Relaxed point defects in Cu2MgSnSe4 (I-42m)

Each is one defect in a periodic cell, named by the atoms that it adds and removes. Nearby atoms may have rearranged, and its site needn't be the most stable one. Unless it was free, the lattice is the bulk crystal's, which may come from another functional.

One Sn vacancy (Cu12Mg6Se24Sn5, charge -2, atomic moments summing to 1.6 μB), relaxed in r2SCAN+rVV10:
47
Lattice="2.8868 -8.6604 -5.6851 2.8868 8.6604 -5.6851 8.6604 -2.8868 5.6851" pbc="T T T"
Mg 5.768 -0.005 -11.28
Cu 8.612 0.093 -8.474
Cu 5.64 -2.836 -8.421
Cu 5.882 2.846 -8.445
Se 7.201 -4.329 -7.267
Se 10.097 -1.432 -7.248
Se 7.132 1.346 -7.155
Se 4.339 4.316 -7.243
Se 4.491 -1.284 -7.098
Mg 3.003 -2.757 -5.797
Sn 5.763 -5.762 -5.693
Mg 8.553 2.78 -5.729
Sn 5.768 5.78 -5.676
Mg 8.536 -2.773 -5.627
Mg 2.988 2.769 -5.629
Se 7.225 -7.235 -4.16
Se 7.086 -1.325 -4.227
Se 4.441 1.345 -4.217
Se 4.312 -4.328 -4.138
Se 10.077 -4.289 -4.145
Se 12.968 -1.429 -4.071
Se 10.107 1.444 -4.122
Se 7.216 4.327 -4.116
Se 4.333 7.189 -4.066
Cu 8.653 -5.752 -2.855
Cu 5.867 -2.862 -2.943
Cu 8.611 -0.117 -2.938
Cu 2.942 0.104 -2.907
Cu 5.677 2.834 -2.91
Cu 11.604 -3.002 -2.738
Se 10.115 -7.185 -1.555
Se 7.17 -4.355 -1.554
Se 4.315 -1.477 -1.61
Se 10.11 -1.461 -1.577
Se 7.25 1.457 -1.612
Se 1.418 1.419 -1.544
Se 10.122 4.338 -1.53
Mg 5.776 -0.003 -0.086
Sn 8.672 -8.657 0.003
Sn 8.659 -2.908 -0.026
Sn 8.642 2.883 0.017
Se 10.116 -4.323 1.548
Se 7.213 -1.429 1.529
Se 10.136 1.428 1.533
Cu 8.686 -5.775 2.843
Cu 5.776 -2.878 2.847
Cu 8.665 0.022 2.841

One Sn vacancy (Cu12Mg6Se24Sn5, charge -1, atomic moments summing to 0.8 μB), relaxed in r2SCAN+rVV10:
47
Lattice="2.8868 -8.6604 -5.6851 2.8868 8.6604 -5.6851 8.6604 -2.8868 5.6851" pbc="T T T"
Mg 5.773 -0.004 -11.299
Cu 8.603 0.106 -8.474
Cu 5.617 -2.828 -8.438
Cu 5.9 2.832 -8.447
Se 7.178 -4.319 -7.278
Se 10.094 -1.421 -7.25
Se 4.35 4.305 -7.247
Se 4.488 -1.281 -7.092
Se 7.116 1.328 -7.132
Mg 2.997 -2.771 -5.793
Sn 5.759 -5.769 -5.698
Mg 8.547 2.783 -5.719
Sn 5.763 5.77 -5.665
Mg 8.524 -2.76 -5.646
Mg 2.999 2.747 -5.647
Se 7.218 -7.229 -4.154
Se 10.072 -4.284 -4.157
Se 7.083 -1.314 -4.204
Se 4.467 1.342 -4.202
Se 4.32 -4.331 -4.131
Se 12.972 -1.429 -4.083
Se 10.108 1.442 -4.117
Se 7.212 4.33 -4.103
Se 4.329 7.194 -4.068
Cu 8.656 -5.742 -2.861
Cu 5.866 -2.847 -2.926
Cu 8.608 -0.108 -2.922
Cu 2.958 0.106 -2.912
Cu 5.679 2.838 -2.887
Cu 11.612 -3.011 -2.754
Se 10.112 -7.184 -1.568
Se 7.164 -4.36 -1.56
Se 4.304 -1.48 -1.598
Se 10.111 -1.479 -1.591
Se 1.427 1.419 -1.566
Se 7.253 1.465 -1.593
Se 10.125 4.339 -1.544
Mg 5.774 -0.007 -0.075
Sn 8.672 -8.648 0.002
Sn 8.653 -2.915 -0.022
Sn 8.659 2.894 0.014
Se 10.119 -4.326 1.547
Se 7.219 -1.431 1.53
Se 10.14 1.418 1.522
Cu 8.693 -5.782 2.845
Cu 5.774 -2.869 2.849
Cu 8.667 0.026 2.841

Cu in place of one Se atom (Cu13Mg6Se23Sn6, charge +1), relaxed in r2SCAN+rVV10:
48
Lattice="2.8868 -8.6604 -5.6851 2.8868 8.6604 -5.6851 8.6604 -2.8868 5.6851" pbc="T T T"
Se 7.1 -1.402 -9.712
Cu 5.698 -2.917 -8.413
Cu 6.591 0.782 -8.422
Se 7.208 -4.366 -7.236
Se 10.082 -1.506 -7.165
Se 4.298 4.347 -7.19
Se 4.274 -1.521 -7.103
Sn 5.942 0.175 -6.002
Sn 5.763 -5.819 -5.707
Sn 11.561 -0.016 -5.668
Mg 8.582 -2.927 -5.596
Mg 2.865 2.86 -5.631
Mg 2.873 -2.93 -5.545
Se 4.409 1.404 -4.251
Se 7.144 -1.353 -4.217
Se 7.247 -7.188 -4.079
Se 10.099 -4.334 -4.086
Se 12.998 -1.564 -4.053
Se 10.082 1.391 -4.1
Se 7.13 4.348 -4.109
Se 4.391 -4.402 -4.026
Cu 5.998 -8.856 -3.033
Cu 2.693 -5.62 -2.999
Cu 2.948 0.014 -2.966
Cu 5.802 -2.804 -2.873
Cu 5.722 2.834 -2.859
Cu 8.712 -5.767 -2.75
Cu 8.592 -0.04 -2.848
Cu 11.511 2.857 -2.824
Cu 8.618 5.761 -2.85
Cu 11.538 -2.967 -2.706
Se 7.225 -4.279 -1.586
Se 4.337 -1.398 -1.606
Se 10.101 -1.422 -1.574
Se 1.469 1.395 -1.61
Se 7.199 1.444 -1.572
Se 10.051 4.299 -1.561
Se 10.137 -7.246 -1.518
Sn 2.889 -2.803 -0.016
Sn 8.683 -2.843 0.004
Mg 5.784 0.01 0.003
Sn 8.62 2.865 0.027
Mg 5.986 -5.525 0.214
Se 10.045 -4.328 1.599
Se 7.193 -1.448 1.576
Se 10.092 1.443 1.576
Cu 8.668 -0.022 2.848
Mg 8.639 -2.904 5.613

Mg in place of one Se atom (Cu12Mg7Se23Sn6, charge +1, atomic moments summing to 0.7 μB), relaxed in r2SCAN+rVV10:
48
Lattice="2.8868 -8.6604 -5.6851 2.8868 8.6604 -5.6851 8.6604 -2.8868 5.6851" pbc="T T T"
Se 7.104 -1.332 -9.738
Mg 7.059 1.249 -8.521
Cu 5.725 -2.841 -8.418
Se 7.222 -4.327 -7.252
Se 10.138 -1.602 -7.175
Se 4.205 4.408 -7.188
Se 4.337 -1.486 -7.035
Sn 6.015 0.212 -5.926
Sn 5.75 -5.789 -5.789
Mg 8.598 -2.919 -5.584
Sn 11.574 -0.02 -5.634
Mg 2.895 2.884 -5.59
Mg 2.892 -2.916 -5.543
Se 7.135 -1.41 -4.177
Se 4.374 1.362 -4.22
Se 10.127 -4.3 -4.06
Se 9.925 1.326 -4.127
Se 7.074 4.198 -4.127
Se 7.167 -7.124 -4.005
Se 4.411 -4.432 -3.976
Se 13.15 -1.615 -4.04
Cu 6.216 -9.071 -3.168
Cu 2.478 -5.396 -3.142
Cu 2.913 -0.056 -2.965
Cu 8.58 5.678 -2.973
Cu 11.396 2.799 -2.94
Cu 5.79 -2.824 -2.785
Cu 8.514 -0.08 -2.76
Cu 5.664 2.763 -2.792
Cu 8.725 -5.723 -2.721
Cu 11.63 -2.962 -2.701
Se 1.462 1.395 -1.663
Se 4.332 -1.393 -1.561
Se 10.201 -1.36 -1.617
Se 10.013 4.265 -1.587
Se 10.151 -7.21 -1.518
Se 7.255 -4.254 -1.508
Se 7.143 1.408 -1.488
Sn 8.785 -2.758 -0.062
Sn 2.895 -2.842 0.016
Mg 5.73 -0.005 0.098
Sn 8.599 2.853 0.053
Mg 6.48 -5.05 0.765
Se 9.998 -4.354 1.58
Se 7.216 -1.484 1.571
Se 10.106 1.472 1.601
Cu 8.646 0.001 2.843
Mg 8.641 -2.937 5.526

Sn in place of one Mg atom (Cu12Mg5Se24Sn7, charge +1, atomic moments summing to 0.8 μB), relaxed in r2SCAN+rVV10:
48
Lattice="2.8868 -8.6604 -5.6851 2.8868 8.6604 -5.6851 8.6604 -2.8868 5.6851" pbc="T T T"
Cu 5.75 -2.915 -8.486
Cu 5.779 2.901 -8.506
Se 7.216 1.433 -7.256
Se 7.257 -4.317 -7.25
Se 10.119 -1.45 -7.242
Se 4.328 -1.44 -7.247
Se 4.315 4.329 -7.24
Sn 2.91 -8.627 -5.678
Sn 5.822 -5.725 -5.671
Mg 2.89 -2.879 -5.682
Mg 8.667 -2.866 -5.669
Sn 5.778 -0.002 -5.687
Se 7.216 -7.224 -4.128
Se 4.323 -4.333 -4.129
Se 10.087 -4.331 -4.116
Se 7.205 -1.447 -4.124
Se 4.348 1.451 -4.132
Se 10.064 1.455 -4.109
Se 7.228 4.3 -4.122
Se 12.872 -1.348 -4.02
Se 4.418 7.106 -4.021
Cu 5.775 -2.902 -2.853
Cu 2.921 -0.028 -2.881
Cu 5.797 -8.659 -2.825
Cu 8.644 -5.778 -2.84
Cu 11.512 -2.909 -2.814
Cu 8.638 -0.015 -2.84
Cu 5.788 2.874 -2.837
Se 1.555 1.545 -1.705
Se 10.104 -7.204 -1.563
Se 7.209 -4.336 -1.568
Se 4.337 -1.458 -1.573
Se 10.09 -1.44 -1.553
Se 7.2 1.418 -1.564
Se 10.032 4.255 -1.644
Sn 8.606 -8.594 -0.022
Mg 5.771 -5.779 -0.015
Sn 2.936 -2.939 -0.029
Sn 8.649 -2.893 -0.012
Mg 5.762 -0.015 0.001
Mg 11.541 -0.011 0.01
Sn 8.606 2.849 0.024
Se 10.098 -4.328 1.553
Se 7.216 -1.445 1.555
Se 10.104 1.449 1.559
Cu 8.676 -5.788 2.815
Cu 5.76 -2.88 2.809
Cu 8.63 0.023 2.821
